Relaxed structures from a DFT study of an O vacancy in a stack of amorphous Al2O3 between Ru(0001) electrodes

They can include metastable forms and reference structures, such as a clean host or a free molecule. Learned potentials proposed many of the starting structures, and made any amorphous part.

A periodic cell (Al56O83Ru75), relaxed in r2SCAN:
214
Lattice="9.7515 0 0 0.3751 9.7442 0 0.039 -0.5959 27.3026" pbc="T T T"
Ru 3.507 0.363 0.002
Ru 4.182 2.93 0.016
Ru 2.264 4.959 0.031
Ru 0.446 6.836 0.004
Ru 8.376 8.837 -0.002
Ru 6.064 1.054 0.093
Ru 0.444 1.238 2.019
Ru 3.041 1.885 2.023
Ru 8.3 3.183 2.029
Ru 6.438 5.152 2.007
Ru 9.055 5.788 2.038
Ru 1.931 6.447 2.038
Ru 4.549 7.077 2.026
Ru 7.194 7.727 2.018
Ru 9.823 8.383 2.046
Ru 2.675 9.046 2.027
Ru 7.571 0.573 2.084
Ru 5.67 2.569 2.079
Ru 1.158 3.817 2.091
Ru 3.788 4.474 2.077
Ru 5.286 9.684 2.083
Ru 3.411 0.381 4.189
Ru 6.047 1.033 4.193
Ru 8.688 1.677 4.187
Ru 1.556 2.309 4.216
Ru 4.168 2.969 4.197
Ru 6.808 3.631 4.184
Ru 9.414 4.273 4.197
Ru 2.298 4.915 4.2
Ru 4.929 5.582 4.187
Ru 7.542 6.227 4.197
Ru 0.411 6.871 4.19
Ru 3.062 7.533 4.17
Ru 5.681 8.157 4.183
Ru 8.307 8.814 4.191
Ru 1.18 9.476 4.192
Ru 4.902 -0.06 6.3
Ru 7.533 0.602 6.332
Ru 5.683 2.528 6.324
Ru 8.307 3.184 6.349
Ru 3.79 4.491 6.34
Ru 6.42 5.129 6.311
Ru 9.045 5.779 6.332
Ru 1.902 6.447 6.307
Ru 9.793 8.38 6.344
Ru 2.651 9.041 6.349
Ru 0.406 1.235 6.363
Ru 3.033 1.89 6.392
Ru 1.151 3.837 6.371
Ru 4.539 7.077 6.351
Ru 7.155 7.721 6.365
Ru 3.393 0.351 8.423
Ru 5.974 0.977 8.385
Ru 8.653 1.611 8.428
Ru 1.534 2.309 8.446
Ru 4.188 3.005 8.402
Ru 6.753 3.633 8.361
Ru 9.422 4.308 8.432
Ru 2.299 4.935 8.404
Ru 4.921 5.6 8.387
Ru 7.548 6.244 8.417
Ru 0.411 6.862 8.408
Ru 2.992 7.482 8.381
Ru 5.627 8.184 8.422
Ru 8.31 8.793 8.381
Ru 1.191 9.444 8.389
O 4.779 -0.047 9.934
O 6.091 3.523 10.203
O 8.558 1.148 10.493
Al 2.596 4.015 10.691
Al 7.701 7.208 10.821
O 1.484 2.513 11.076
Al 9.45 2.498 11.14
O 8.815 4.185 11.125
Al 6.98 4.439 11.367
O 7.184 8.791 11.386
Al 5.157 -0.065 11.69
O 6.458 6.132 11.661
O 3.888 3.644 11.934
Al 7.784 0.486 11.978
O 1.754 5.046 11.968
Al 9.786 5.218 12.229
O 8.963 6.774 12.159
O 6.223 1.228 12.35
O 3.836 1.066 12.487
Al 2.254 1.821 12.511
O 9.027 1.97 12.807
Al 5.21 2.649 12.822
O 4.813 8.456 12.813
O 6.772 3.643 12.912
Al 5.579 6.847 13.048
O 1.518 0.377 13.227
Al 2.98 4.589 13.271
O 8.907 9.254 13.299
O 4.162 5.948 13.513
Al 3.178 -0.283 13.728
Al 8.625 7.593 13.743
O 2.282 2.937 13.85
O 9.364 4.503 13.812
Al 9.612 0.691 14.048
Al 8.053 3.227 14.169
O 6.923 7.229 14.257
O 4.774 3.165 14.496
O 2.209 5.26 14.769
O 9.9 7.027 14.874
O 3.12 8.183 15.016
O 8.377 1.647 15.124
O 3.605 0.732 15.231
Al 0.498 5.247 15.167
Al 3.514 6.386 15.242
Al 3.252 2.517 15.323
O 0.451 -0.101 15.559
O 7.261 4.074 15.569
O 5.155 5.969 15.863
Al 5.483 4.129 15.953
Al 1.171 7.936 16.042
Al 6.493 7.337 16.051
O 7.779 8.712 16.439
Al 3.762 9.228 16.446
Al 7.58 0.772 16.537
O 1.8 2.322 16.493
O 3.875 3.57 16.713
O 9.646 4.811 16.671
O 2.453 6.763 16.788
Al 0.766 1.008 16.885
O 5.162 8.363 17.036
O 6.136 1.521 17.066
Al 8 4.607 17.18
O 7.36 6.407 17.401
O 2.002 -0.197 17.598
O 10.068 8.001 17.626
O 8.983 1.211 17.776
O 6.202 4.068 17.753
Al 2.627 3.024 17.92
Al 8.381 7.744 18.07
Al 2.891 6.183 18.361
Al 5.601 2.381 18.47
O 4.622 6.318 18.637
Al 5.595 7.816 18.69
O 3.808 1.848 18.759
O 8.538 3.974 18.89
O 2.502 4.586 18.915
Al 1.368 8.682 18.861
O 7.136 8.648 19.043
O 1.157 2.54 19.108
Al 5.652 5.03 19.119
Al 9.077 2.269 19.264
O 2.408 7.42 19.534
O 8.973 6.796 19.715
O 6.69 1.682 19.816
O 5.104 3.618 19.937
O 10 9.161 20.099
O 4.985 8.491 20.199
Al 1.652 3.813 20.266
Al 8.543 5.15 20.294
O 6.627 5.895 20.283
Al 6.165 0.026 20.401
Al 3.371 1.519 20.443
O 2.211 0.152 20.496
Al 3.339 8.312 20.74
Al 8.949 7.99 21.04
O 9.352 1.793 21.053
Al 6.201 3.164 21.201
O 0.537 4.798 21.197
O 7.846 3.857 21.315
O 4.748 0.889 21.384
O 2.677 2.885 21.367
Al 0.66 0.397 21.497
O 7.698 9.165 21.611
Al 6.426 6.012 22.052
O 8.119 6.57 22.28
O 2.878 7.776 22.343
Al 8.408 2.523 22.399
O 5.663 4.503 22.46
O 10.023 8.659 22.502
O 6.565 2.194 22.642
O 1.643 1.099 22.886
Al 0.638 4.745 22.981
Al 5.045 0.941 23.146
Al 7.958 -0.267 23.299
Al 2.571 2.622 23.259
O 5.597 6.987 23.365
O 9.227 3.619 23.607
O 2.228 4.323 23.593
Al 1.476 7.712 23.646
O 8.705 1.255 23.71
O 4.275 2.416 23.692
Al 4.099 7.828 23.659
O 0.473 6.275 23.817
O 6.258 0.001 23.904
Al 5.678 3.495 23.94
O 3.719 -0.196 23.977
Al 8.523 6.609 24.027
Al 2.087 0.445 24.505
O 2.994 6.846 24.624
O 8.338 8.229 24.623
O 7.476 5.615 24.943
Al 8.616 2.543 25.015
O 4.792 4.78 24.962
Al 2.986 5.105 25.04
O 1.426 8.892 24.951
O 6.875 2.967 25.132
Al 5.848 6.227 25.116
O 2.126 2.035 25.167
Al 6.764 8.86 25.376
Ru 1.64 1.784 27.219
Ru 6.836 3.012 27.244
Ru 7.653 5.628 27.227
Ru 3.095 6.946 27.24
Ru 5.705 7.584 27.21
Ru 1.237 8.864 27.195
Ru 8.721 1.084 27.291
Ru 9.485 3.662 27.295
Ru 4.918 4.912 27.281

A periodic cell (Al56O83Ru75), relaxed in r2SCAN:
214
Lattice="9.7515 0 0 0.3751 9.7442 0 0.039 -0.5959 27.3026" pbc="T T T"
Ru 3.454 0.413 -0.001
Ru 6.003 1.08 0.047
Ru 4.139 2.993 0.028
Ru 0.404 6.89 0.023
Ru 5.623 8.211 0.004
Ru 8.283 8.912 -0.002
Ru 2.205 5.002 0.07
Ru 0.395 1.283 2.013
Ru 2.999 1.935 2.032
Ru 8.253 3.231 2.029
Ru 6.391 5.193 2.015
Ru 7.145 7.782 2.044
Ru 2.624 9.098 2.036
Ru 4.872 -0.015 2.068
Ru 7.524 0.632 2.073
Ru 5.627 2.606 2.071
Ru 1.107 3.86 2.118
Ru 3.747 4.519 2.102
Ru 9.013 5.831 2.055
Ru 1.878 6.493 2.069
Ru 4.5 7.121 2.055
Ru 9.766 8.433 2.051
Ru 3.367 0.421 4.192
Ru 6.008 1.075 4.195
Ru 8.639 1.72 4.197
Ru 1.515 2.346 4.223
Ru 4.13 3.006 4.207
Ru 6.763 3.669 4.191
Ru 9.366 4.311 4.213
Ru 2.251 4.957 4.211
Ru 4.891 5.62 4.198
Ru 7.499 6.263 4.209
Ru 0.363 6.914 4.203
Ru 3.011 7.579 4.185
Ru 5.635 8.2 4.198
Ru 8.265 8.864 4.199
Ru 1.135 9.516 4.196
Ru 4.864 -0.025 6.307
Ru 7.492 0.636 6.338
Ru 5.645 2.567 6.334
Ru 3.751 4.526 6.345
Ru 6.375 5.161 6.328
Ru 9.007 5.815 6.345
Ru 1.86 6.483 6.319
Ru 0.366 1.27 6.368
Ru 3 1.921 6.388
Ru 8.259 3.221 6.365
Ru 1.111 3.868 6.378
Ru 4.5 7.109 6.354
Ru 7.118 7.757 6.373
Ru 9.754 8.414 6.354
Ru 2.614 9.079 6.362
Ru 3.371 0.38 8.428
Ru 5.941 1.013 8.393
Ru 8.631 1.641 8.431
Ru 1.502 2.338 8.446
Ru 4.137 3.03 8.401
Ru 6.716 3.648 8.395
Ru 9.394 4.33 8.443
Ru 2.265 4.969 8.419
Ru 4.874 5.638 8.395
Ru 7.511 6.251 8.423
Ru 0.372 6.891 8.424
Ru 2.958 7.511 8.39
Ru 5.592 8.204 8.427
Ru 8.275 8.824 8.388
Ru 1.152 9.477 8.398
O 4.795 -0.04 9.947
O 6.193 3.384 10.283
O 8.623 1.06 10.483
Al 2.639 3.992 10.672
Al 7.758 7.152 10.794
Al 9.512 2.442 11.074
O 1.546 2.473 11.074
O 8.879 4.13 11.151
Al 7.061 4.387 11.374
O 7.25 8.733 11.393
Al 5.242 -0.111 11.669
O 6.527 6.073 11.676
O 3.929 3.582 11.923
Al 7.859 0.427 11.967
O 1.819 4.994 12.01
Al 9.848 5.16 12.231
O 9.015 6.711 12.168
O 6.309 1.171 12.366
O 3.935 1.033 12.517
Al 2.34 1.766 12.475
O 9.104 1.906 12.774
Al 5.283 2.601 12.756
O 4.89 8.408 12.779
O 6.841 3.604 12.949
Al 5.634 6.801 13.029
O 1.624 0.304 13.202
Al 3.055 4.502 13.277
O 8.973 9.195 13.31
O 4.221 5.891 13.506
Al 8.666 7.531 13.731
Al 3.667 9.411 13.721
O 2.326 2.846 13.85
O 9.429 4.441 13.833
Al 9.729 0.625 13.984
Al 8.145 3.15 14.148
O 6.963 7.176 14.286
O 4.792 3.157 14.439
O 2.31 5.143 14.828
O 9.961 6.96 14.856
O 3.326 8.117 14.987
O 8.544 1.595 15.105
Al 0.577 5.186 15.163
Al 3.584 6.339 15.206
O 3.675 0.66 15.276
Al 3.332 2.421 15.286
O 0.561 -0.185 15.524
O 7.311 3.95 15.637
Al 5.539 4.08 15.847
O 5.202 5.864 15.869
Al 6.534 7.278 16.084
Al 1.146 7.866 16.069
O 7.902 8.627 16.445
Al 7.743 0.677 16.454
O 1.876 2.33 16.483
Al 3.875 9.094 16.463
O 9.685 4.835 16.676
O 2.473 6.775 16.744
Al 0.907 0.944 16.809
O 4.113 3.317 16.763
O 6.242 1.377 16.851
O 5.266 8.237 17.121
Al 8.05 4.556 17.2
O 7.413 6.337 17.421
O 2.106 -0.208 17.62
O 9.13 1.188 17.716
O 0.389 7.995 17.673
Al 2.72 2.985 17.894
O 6.273 3.929 17.972
Al 5.57 2.234 18.136
Al 8.442 7.709 18.06
Al 2.855 6.203 18.329
O 4.561 6.179 18.555
O 3.89 1.906 18.835
O 8.778 3.883 18.847
O 2.481 4.563 18.799
Al 5.724 7.522 18.843
Al 1.41 8.744 18.923
O 7.202 8.561 19.066
Al 9.327 2.21 19.181
O 1.384 2.419 19.176
Al 5.553 4.927 19.239
O 2.39 7.388 19.567
O 6.407 1.574 19.666
O 9.028 6.8 19.714
O 9.902 9.287 20.02
Al 8.972 5.104 20.121
O 6.395 6.194 20.125
O 4.959 8.553 20.135
Al 6.099 -0.109 20.301
Al 1.832 3.825 20.262
Al 3.178 1.471 20.404
O 2.138 0.055 20.501
O 4.967 3.9 20.457
Al 3.354 8.24 20.783
O 9.283 1.939 20.978
Al 5.724 2.505 21.023
Al 8.889 8.07 21.041
O 0.723 4.846 21.134
O 7.894 4.304 21.261
O 4.665 1.012 21.432
O 2.655 2.842 21.408
Al 0.544 0.45 21.518
O 7.274 -0.402 21.595
Al 6.832 5.642 21.739
O 8.064 6.816 22.228
Al 8.35 2.793 22.284
O 2.999 7.769 22.421
O 10.094 8.666 22.368
O 6.572 2.572 22.504
O 1.549 1.141 22.868
Al 0.66 4.864 22.957
O 5.949 5.131 23.125
Al 7.706 0.006 23.299
Al 4.663 0.894 23.276
Al 2.456 2.688 23.32
O 9.218 3.761 23.525
O 8.628 1.438 23.566
O 4.221 2.528 23.59
O 2.228 4.43 23.555
Al 1.439 7.785 23.593
O 0.413 6.386 23.727
Al 5.666 3.524 23.894
Al 3.986 7.902 23.928
O 6.091 0.315 23.97
Al 8.488 6.823 23.965
O 3.472 -0.104 24.118
O 5.648 7.542 24.097
O 8.211 8.446 24.493
Al 1.81 0.562 24.595
O 2.852 6.869 24.718
Al 5.935 5.945 24.858
O 1.248 8.919 24.91
Al 8.604 2.675 24.976
O 1.985 2.206 25.065
O 6.869 3.092 25.092
O 4.663 4.705 25.085
Al 2.888 5.121 25.115
O 7.663 5.813 25.073
Al 6.538 8.766 25.226
Ru 1.596 1.838 27.225
Ru 6.792 3.061 27.242
Ru 1.169 8.908 27.196
Ru 8.681 1.149 27.279
Ru 9.443 3.71 27.297
Ru 4.882 4.993 27.293
Ru 7.601 5.714 27.255
Ru 3.053 7.008 27.267

A periodic cell (Al56O83Ru75), relaxed in r2SCAN:
214
Lattice="9.7515 0 0 0.3751 9.7442 0 0.039 -0.5959 27.3026" pbc="T T T"
Ru 3.373 0.391 0.036
Ru 8.612 1.673 0.015
Ru 1.484 2.328 0.039
Ru 4.054 2.928 0.026
Ru 9.39 4.235 0.019
Ru 4.813 5.507 0.007
Ru 7.551 6.243 -0.002
Ru 0.377 6.811 0.035
Ru 2.979 7.526 0.001
Ru 5.553 8.18 0.014
Ru 8.27 8.858 0.006
Ru 6.003 1.006 0.071
Ru 2.188 4.964 0.051
Ru 6.362 5.138 2.039
Ru 7.108 7.729 2.047
Ru 7.49 0.576 2.084
Ru 0.348 1.22 2.064
Ru 2.979 1.886 2.117
Ru 5.592 2.552 2.092
Ru 8.221 3.177 2.055
Ru 1.075 3.817 2.133
Ru 3.724 4.469 2.097
Ru 8.984 5.779 2.088
Ru 1.853 6.445 2.076
Ru 4.466 7.063 2.064
Ru 9.739 8.37 2.075
Ru 2.596 9.035 2.057
Ru 5.223 9.666 2.07
Ru 3.343 0.368 4.221
Ru 5.976 1.027 4.221
Ru 8.609 1.671 4.216
Ru 1.481 2.305 4.248
Ru 4.104 2.968 4.226
Ru 6.729 3.619 4.209
Ru 9.338 4.266 4.228
Ru 2.227 4.912 4.228
Ru 4.858 5.573 4.212
Ru 7.47 6.219 4.226
Ru 0.333 6.869 4.223
Ru 2.985 7.53 4.203
Ru 5.602 8.16 4.213
Ru 8.234 8.813 4.216
Ru 1.102 9.463 4.231
Ru 4.836 -0.064 6.324
Ru 5.616 2.527 6.349
Ru 6.346 5.122 6.339
Ru 1.831 6.444 6.331
Ru 7.462 0.597 6.358
Ru 0.336 1.233 6.388
Ru 2.967 1.879 6.411
Ru 8.231 3.183 6.382
Ru 1.078 3.83 6.389
Ru 3.72 4.488 6.361
Ru 8.977 5.776 6.363
Ru 4.469 7.071 6.371
Ru 7.087 7.717 6.388
Ru 9.724 8.375 6.375
Ru 2.584 9.039 6.383
Ru 3.332 0.348 8.449
Ru 5.912 0.979 8.41
Ru 8.593 1.609 8.441
Ru 4.106 2.997 8.409
Ru 6.685 3.617 8.399
Ru 2.239 4.941 8.415
Ru 4.845 5.6 8.408
Ru 7.48 6.226 8.43
Ru 0.34 6.862 8.44
Ru 2.928 7.475 8.406
Ru 5.562 8.174 8.441
Ru 8.239 8.792 8.406
Ru 1.125 9.446 8.42
Ru 1.48 2.303 8.467
Ru 9.357 4.302 8.463
O 4.76 -0.061 9.943
O 6.173 3.417 10.278
O 8.598 1.113 10.487
Al 2.627 4.029 10.667
Al 7.745 7.21 10.797
O 1.514 2.518 11.041
Al 9.48 2.49 11.096
O 8.866 4.187 11.103
Al 7.042 4.44 11.354
O 7.219 8.789 11.378
O 6.505 6.127 11.638
Al 5.198 -0.064 11.678
O 3.924 3.647 11.898
Al 7.822 0.483 11.972
O 1.8 5.053 11.96
O 9.011 6.773 12.135
Al 9.834 5.217 12.204
O 6.265 1.222 12.356
O 3.875 1.065 12.453
Al 2.296 1.818 12.459
O 9.066 1.969 12.774
Al 5.268 2.669 12.759
O 4.861 8.457 12.798
O 6.828 3.661 12.916
Al 5.624 6.849 13.011
O 1.561 0.375 13.184
Al 3.033 4.582 13.245
O 8.952 9.254 13.29
O 4.205 5.954 13.481
Al 3.22 -0.279 13.684
Al 8.677 7.588 13.714
O 2.304 2.934 13.798
O 9.402 4.506 13.793
Al 9.678 0.694 14.004
Al 8.105 3.226 14.152
O 6.976 7.213 14.217
O 4.795 3.194 14.427
O 2.268 5.248 14.757
O 9.953 7.017 14.843
O 3.157 8.187 14.962
O 8.473 1.657 15.094
Al 0.554 5.24 15.136
O 3.631 0.736 15.193
Al 3.562 6.4 15.197
Al 3.285 2.515 15.252
O 0.5 -0.104 15.533
O 7.289 4.042 15.591
O 5.203 5.968 15.826
Al 5.505 4.153 15.884
Al 6.561 7.327 15.998
Al 1.207 7.935 16.009
Al 7.672 0.724 16.448
O 1.828 2.347 16.421
O 7.861 8.674 16.386
Al 3.792 9.219 16.393
O 3.919 3.574 16.636
O 9.699 4.804 16.638
Al 0.817 1.025 16.844
O 6.173 1.454 16.838
O 2.521 6.802 16.75
O 5.22 8.354 16.937
Al 8.055 4.609 17.163
O 7.419 6.379 17.351
O 2.054 -0.159 17.58
O 0.376 7.989 17.607
O 9.023 1.21 17.735
Al 2.642 3.092 17.823
O 6.166 4.021 17.814
Al 8.449 7.693 18.055
Al 5.623 2.309 18.192
Al 2.95 6.248 18.333
O 3.881 1.947 18.645
O 4.68 6.325 18.629
Al 5.632 7.828 18.59
O 2.503 4.645 18.824
Al 1.412 8.7 18.835
O 8.593 3.99 18.851
O 1.199 2.567 19.008
O 7.194 8.612 18.974
Al 9.149 2.285 19.208
Al 5.618 4.987 19.205
O 2.501 7.492 19.495
O 6.693 1.668 19.584
O 9.015 6.833 19.729
O 4.961 8.765 19.917
Al 1.599 3.891 20.142
O 10.087 9.212 20.093
O 5.029 3.74 20.22
O 6.686 5.904 20.243
Al 6.182 0.002 20.263
Al 3.451 1.581 20.308
Al 8.471 5.183 20.272
O 2.306 0.253 20.593
Al 3.439 8.359 20.741
Al 6.271 2.828 20.943
O 9.407 1.863 21.034
Al 8.975 8.075 21.048
O 4.902 1.087 21.245
O 2.677 2.949 21.177
O 7.757 3.814 21.198
O 0.503 4.797 21.17
O 7.349 -0.421 21.536
Al 0.717 0.455 21.53
Al 6.276 6.343 21.957
O 8.052 6.773 22.277
O 2.764 7.843 22.254
Al 8.427 2.643 22.378
O 10.01 8.807 22.518
O 6.528 2.366 22.626
Al 2.669 2.746 22.916
Al 5.062 0.929 23.037
O 1.672 1.301 23.034
Al 0.633 4.806 22.958
O 6.071 5.065 23.202
Al 8.016 -0.165 23.295
Al 4.312 7.669 23.388
O 3.812 -0.257 23.634
O 4.247 2.43 23.568
O 9.15 3.768 23.578
O 2.181 4.262 23.605
Al 1.598 7.724 23.633
O 8.705 1.395 23.684
O 0.487 6.356 23.73
O 6.329 0.166 23.895
Al 5.697 3.444 23.906
Al 8.549 6.713 24.003
Al 2.34 0.391 24.433
O 3.07 6.767 24.395
O 8.357 8.326 24.621
O 5.634 7.447 24.696
Al 6.032 5.753 24.945
O 1.582 8.924 24.92
Al 8.613 2.665 25.012
O 4.683 4.588 25.124
Al 2.944 5.131 25.056
O 6.864 3.041 25.158
O 7.759 5.73 25.178
Al 6.686 8.81 25.24
O 2.878 1.317 25.813
Ru 1.148 8.837 27.226
Ru 6.765 2.998 27.276

A periodic cell (Al56O83Ru75), relaxed in r2SCAN:
214
Lattice="9.7515 0 0 0.3751 9.7442 0 0.039 -0.5959 27.3026" pbc="T T T"
Ru 3.518 0.368 0.009
Ru 4.191 2.934 0.019
Ru 2.275 4.964 0.036
Ru 0.459 6.842 0.007
Ru 6.077 1.059 0.097
Ru 0.457 1.243 2.024
Ru 3.054 1.89 2.03
Ru 8.314 3.188 2.033
Ru 6.452 5.158 2.012
Ru 9.068 5.793 2.041
Ru 1.945 6.452 2.042
Ru 4.563 7.083 2.029
Ru 7.208 7.733 2.02
Ru 9.836 8.388 2.047
Ru 2.689 9.051 2.031
Ru 7.585 0.578 2.087
Ru 5.683 2.574 2.083
Ru 1.172 3.822 2.096
Ru 3.802 4.479 2.082
Ru 5.299 9.69 2.089
Ru 3.425 0.385 4.195
Ru 6.062 1.038 4.196
Ru 8.702 1.681 4.191
Ru 1.57 2.313 4.22
Ru 4.183 2.974 4.202
Ru 6.823 3.635 4.187
Ru 9.428 4.278 4.2
Ru 2.314 4.919 4.205
Ru 4.943 5.587 4.191
Ru 7.557 6.232 4.2
Ru 0.425 6.876 4.193
Ru 3.077 7.537 4.173
Ru 5.696 8.161 4.187
Ru 8.321 8.818 4.194
Ru 1.195 9.479 4.196
Ru 4.916 -0.056 6.304
Ru 7.547 0.605 6.335
Ru 5.697 2.531 6.328
Ru 8.324 3.187 6.349
Ru 3.806 4.495 6.346
Ru 6.435 5.134 6.313
Ru 9.061 5.783 6.334
Ru 1.918 6.45 6.311
Ru 9.809 8.383 6.347
Ru 0.421 1.239 6.366
Ru 3.049 1.896 6.4
Ru 1.167 3.84 6.376
Ru 4.555 7.081 6.356
Ru 7.17 7.725 6.368
Ru 2.666 9.044 6.352
Ru 3.405 0.353 8.427
Ru 5.99 0.978 8.389
Ru 8.666 1.615 8.429
Ru 4.212 3.012 8.413
Ru 6.77 3.637 8.358
Ru 9.437 4.31 8.434
Ru 2.312 4.938 8.406
Ru 4.939 5.601 8.392
Ru 7.563 6.248 8.42
Ru 0.428 6.864 8.411
Ru 3.007 7.485 8.386
Ru 5.643 8.188 8.427
Ru 8.326 8.797 8.385
Ru 1.208 9.446 8.392
Ru 1.545 2.312 8.451
O 4.781 -0.048 9.936
O 6.053 3.537 10.187
O 8.539 1.14 10.491
Al 2.576 4.011 10.693
Al 7.679 7.204 10.826
O 1.467 2.505 11.071
Al 9.431 2.493 11.136
O 8.79 4.179 11.123
Al 6.953 4.435 11.361
O 7.166 8.785 11.398
Al 5.141 -0.072 11.697
O 6.431 6.128 11.659
O 3.868 3.641 11.934
Al 7.77 0.484 11.984
O 1.729 5.039 11.967
Al 9.76 5.211 12.23
O 8.937 6.767 12.163
O 6.205 1.224 12.35
O 3.817 1.059 12.487
Al 2.234 1.811 12.509
O 9.011 1.96 12.802
Al 5.187 2.641 12.821
O 4.791 8.449 12.818
O 6.748 3.637 12.904
Al 5.555 6.838 13.052
O 1.5 0.369 13.23
Al 2.955 4.583 13.271
O 8.89 9.248 13.304
O 4.138 5.941 13.519
Al 3.156 -0.292 13.734
Al 8.6 7.588 13.748
O 2.262 2.93 13.845
O 9.34 4.495 13.812
Al 9.595 0.686 14.055
Al 8.026 3.22 14.164
O 6.898 7.218 14.261
O 4.754 3.153 14.493
O 2.181 5.256 14.765
O 9.879 7.023 14.873
O 3.09 8.174 15.027
O 8.342 1.639 15.11
O 3.591 0.718 15.232
Al 0.473 5.243 15.166
Al 3.23 2.504 15.32
Al 3.487 6.374 15.251
O 0.43 -0.098 15.573
O 7.236 4.069 15.563
Al 5.455 4.118 15.947
O 5.131 5.96 15.866
Al 1.158 7.934 16.034
Al 6.462 7.321 16.057
O 7.748 8.69 16.432
Al 7.554 0.753 16.517
O 1.781 2.301 16.482
Al 3.742 9.223 16.457
O 3.839 3.574 16.699
O 9.624 4.806 16.671
O 2.434 6.747 16.798
Al 0.737 1.008 16.917
O 6.104 1.502 17.035
O 5.132 8.346 17.059
Al 7.98 4.594 17.176
O 7.332 6.39 17.411
O 1.981 -0.207 17.611
O 10.044 7.982 17.616
O 6.174 4.05 17.741
O 8.928 1.181 17.758
Al 2.6 3.003 17.911
Al 8.357 7.733 18.057
Al 2.874 6.149 18.368
Al 5.628 2.367 18.455
O 3.821 1.846 18.743
O 4.606 6.287 18.654
Al 5.567 7.799 18.715
Al 1.351 8.646 18.847
O 8.497 3.965 18.89
O 2.473 4.551 18.917
O 7.117 8.636 19.037
O 1.096 2.489 19.079
Al 5.656 5.009 19.118
Al 8.9 2.199 19.288
O 2.397 7.402 19.536
O 6.865 1.669 19.717
O 8.966 6.801 19.72
O 5.158 3.57 19.946
O 10.023 9.163 20.102
Al 1.591 3.749 20.239
O 4.983 8.445 20.243
Al 8.551 5.145 20.28
O 6.621 5.878 20.293
Al 6.239 0.052 20.372
Al 3.402 1.517 20.426
O 2.25 0.151 20.542
Al 3.329 8.288 20.748
O 9.349 1.789 21.076
Al 8.971 7.993 21.05
O 0.536 4.79 21.188
O 4.837 0.926 21.313
O 2.675 2.874 21.339
Al 6.213 3.263 21.272
O 7.872 3.876 21.339
Al 0.682 0.412 21.495
O 7.732 9.187 21.604
Al 6.431 6.064 22.057
O 8.121 6.608 22.292
Al 8.427 2.529 22.419
O 2.866 7.751 22.352
O 5.68 4.547 22.492
O 10.037 8.675 22.512
O 6.585 2.216 22.642
O 1.629 1.134 22.904
Al 0.645 4.755 22.972
Al 5.08 0.955 23.099
Al 2.587 2.638 23.229
Al 7.984 -0.258 23.304
O 5.601 7.011 23.378
O 4.294 2.429 23.639
O 9.241 3.632 23.622
O 2.239 4.333 23.583
O 8.708 1.268 23.737
Al 1.481 7.722 23.655
Al 4.096 7.841 23.656
O 0.479 6.283 23.816
O 3.732 -0.176 23.917
O 6.273 0.007 23.886
Al 5.679 3.512 23.965
Al 8.53 6.621 24.04
Al 2.114 0.466 24.5
O 3.007 6.858 24.644
O 8.351 8.243 24.636
O 7.474 5.627 24.943
Al 8.624 2.561 25.031
O 4.791 4.789 24.973
Al 2.983 5.112 25.044
O 1.456 8.912 24.953
O 6.88 2.976 25.141
Al 5.846 6.243 25.123
O 2.202 2.043 25.191
Al 6.767 8.883 25.371
Ru 1.655 1.789 27.224
Ru 7.664 5.634 27.23
Ru 3.108 6.953 27.243
Ru 5.718 7.595 27.213
Ru 1.252 8.871 27.2
Ru 8.734 1.089 27.296
Ru 6.847 3.019 27.252
Ru 9.499 3.666 27.298
Ru 4.93 4.917 27.288
Ru 8.426 8.247 27.299
